Relaxed structures: Fm-3m Mg2Si(111) on Fd-3m Ge(111)

3 cells of Mg2Si(111) on 4 of Ge(111), with [11-2] along [10-1]; the film is strained by +3.4% and +3.4% in the plane and −1.3% along its normal. The learned potential PET-MAD placed the film on the substrate, for up to three pairs of terminations. DFT then relaxed up to 6 Å on each side of the interface, with the rest of the substrate held and the rest of the film rigid, and the same atoms of each slab alone.

The interface (56 Ge, 4 H, 42 Mg and 21 Si atoms), relaxed in r2SCAN+rVV10:
123
Lattice="8.0016 0 0 -4.0008 6.9296 0 0 0 60.48" pbc="T T F"
H 2.011 1.156 6.52
H 6.012 1.156 6.52
H 0.01 4.621 6.52
H 4.011 4.621 6.52
Ge 2.009 1.157 8.062
Ge 6.01 1.157 8.062
Ge 0.009 4.622 8.062
Ge 4.01 4.622 8.062
Ge 0.008 2.312 8.841
Ge 4.009 2.312 8.841
Ge -1.992 5.776 8.841
Ge 2.008 5.776 8.841
Ge 0.007 2.311 11.286
Ge 4.008 2.311 11.286
Ge -1.993 5.775 11.286
Ge 2.008 5.775 11.286
Ge 0.007 0.001 12.108
Ge 4.008 0.001 12.108
Ge -1.993 3.465 12.108
Ge 2.007 3.465 12.108
Ge 0 0 14.557
Ge 4.001 0 14.557
Ge -2 3.465 14.557
Ge 2 3.465 14.557
Ge 2 1.155 15.374
Ge 6.001 1.155 15.374
Ge 0 4.62 15.374
Ge 4.001 4.62 15.374
Ge 2 1.155 17.824
Ge 6.001 1.155 17.824
Ge 0 4.62 17.824
Ge 4.001 4.62 17.824
Ge 0 2.31 18.641
Ge 4.001 2.31 18.641
Ge -2 5.775 18.641
Ge 2 5.775 18.641
Ge 0 2.31 21.091
Ge 4.001 2.31 21.091
Ge -2 5.775 21.091
Ge 2 5.775 21.091
Ge 0 0 21.907
Ge 4.001 0 21.907
Ge -2 3.465 21.907
Ge 2 3.465 21.907
Ge 0.012 0.014 24.359
Ge 3.997 0.002 24.4
Ge 1.99 3.481 24.359
Ge 6.003 3.452 24.363
Ge 3.995 4.632 25.131
Ge 1.988 1.187 25.193
Ge 6.014 1.152 25.204
Ge -0.017 4.611 25.21
Ge 4.033 4.612 27.575
Ge 2.013 1.135 27.662
Ge 5.991 1.17 27.682
Ge 0.021 4.629 27.69
Ge 2.062 5.781 28.44
Ge 3.972 2.346 28.472
Ge -2.007 5.747 28.486
Ge 0.011 2.308 28.63
Mg 5.204 2.324 30.807
Mg 1.377 4.716 30.796
Mg -2.636 6.829 30.811
Si -0.017 2.316 31.247
Si 3.993 0 31.686
Si 3.973 4.628 31.733
Mg 2.657 2.317 32.448
Mg -1.352 4.63 32.446
Mg 2.645 6.926 32.452
Mg 3.984 0.001 34.346
Mg -0.021 2.311 34.347
Mg 3.975 4.626 34.37
Si 6.663 0.037 35.218
Si 2.613 2.307 35.209
Si -1.339 4.594 35.208
Mg 1.314 0.006 36.112
Mg 5.315 2.316 36.112
Mg 1.314 4.625 36.112
Mg 6.649 0.006 37.94
Mg 2.649 2.316 37.94
Mg -1.352 4.626 37.94
Si 1.315 0.005 38.827
Si 5.316 2.315 38.827
Si 1.315 4.625 38.827
Mg 3.981 0.006 39.715
Mg -0.019 2.316 39.715
Mg 3.981 4.625 39.715
Mg 1.315 0.006 41.544
Mg 5.316 2.316 41.544
Mg 1.315 4.626 41.544
Si 3.983 0.005 42.43
Si -0.018 2.315 42.43
Si 3.983 4.625 42.43
Mg 6.649 0.006 43.319
Mg 2.648 2.316 43.319
Mg -1.353 4.625 43.319
Mg 3.982 0.006 45.147
Mg -0.019 2.316 45.147
Mg 3.982 4.626 45.147
Si 6.65 0.005 46.034
Si 2.649 2.315 46.034
Si -1.352 4.625 46.034
Mg 1.314 0.006 46.922
Mg 5.315 2.316 46.922
Mg 1.314 4.625 46.922
Mg 6.649 0.006 48.75
Mg 2.649 2.316 48.75
Mg -1.352 4.626 48.75
Si 1.315 0.006 49.614
Si 5.316 2.316 49.614
Si 1.315 4.626 49.614
Mg 3.982 0.006 50.531
Mg -0.019 2.316 50.531
Mg 3.982 4.626 50.531
Mg 1.312 0.003 52.307
Mg 5.313 2.313 52.307
Mg 1.312 4.623 52.307
Si 3.977 0.001 53.284
Si -0.024 2.311 53.284
Si 3.977 4.621 53.284
Mg 6.643 0.002 53.882
Mg 2.642 2.312 53.882
Mg -1.359 4.622 53.882

The strained slab of Fm-3m Mg2Si(111) alone (42 Mg and 21 Si atoms), relaxed in r2SCAN+rVV10:
63
Lattice="8.0016 0 0 -4.0008 6.9296 0 0 0 36" pbc="T T F"
Mg 5.33 2.32 6.549
Mg 1.329 0.012 6.553
Mg 1.329 4.632 6.553
Si 3.994 0.009 7.145
Si -0.006 2.321 7.145
Si 3.995 4.628 7.146
Mg 6.662 0.011 8.123
Mg 2.662 2.321 8.125
Mg -1.34 4.629 8.124
Mg 3.996 0.01 9.9
Mg -0.004 2.32 9.9
Mg 3.997 4.63 9.9
Si 6.664 0.01 10.815
Si 2.662 2.32 10.816
Si -1.339 4.63 10.815
Mg 1.328 0.01 11.681
Mg 5.329 2.32 11.681
Mg 1.328 4.63 11.681
Mg 6.663 0.011 13.509
Mg 2.662 2.321 13.509
Mg -1.338 4.63 13.509
Si 1.329 0.009 14.396
Si 5.33 2.319 14.396
Si 1.329 4.629 14.396
Mg 3.995 0.01 15.284
Mg -0.006 2.32 15.284
Mg 3.995 4.63 15.284
Mg 1.329 0.011 17.113
Mg 5.33 2.321 17.113
Mg 1.329 4.63 17.113
Si 3.997 0.009 17.999
Si -0.004 2.319 17.999
Si 3.997 4.629 17.999
Mg 6.662 0.01 18.888
Mg 2.662 2.32 18.888
Mg -1.339 4.63 18.888
Mg 3.996 0.011 20.716
Mg -0.005 2.321 20.716
Mg 3.996 4.63 20.716
Si 6.664 0.009 21.603
Si 2.663 2.319 21.603
Si -1.338 4.629 21.603
Mg 1.328 0.01 22.491
Mg 5.329 2.32 22.491
Mg 1.328 4.63 22.491
Mg 6.663 0.011 24.319
Mg 2.662 2.321 24.319
Mg -1.338 4.63 24.319
Si 1.329 0.01 25.183
Si 5.33 2.32 25.183
Si 1.329 4.63 25.183
Mg 3.996 0.01 26.1
Mg -0.005 2.32 26.1
Mg 3.996 4.63 26.1
Mg 1.326 0.008 27.876
Mg 5.327 2.318 27.876
Mg 1.326 4.628 27.876
Si 3.991 0.006 28.853
Si -0.01 2.315 28.853
Si 3.991 4.625 28.853
Mg 6.657 0.007 29.451
Mg 2.656 2.317 29.451
Mg -1.345 4.626 29.451
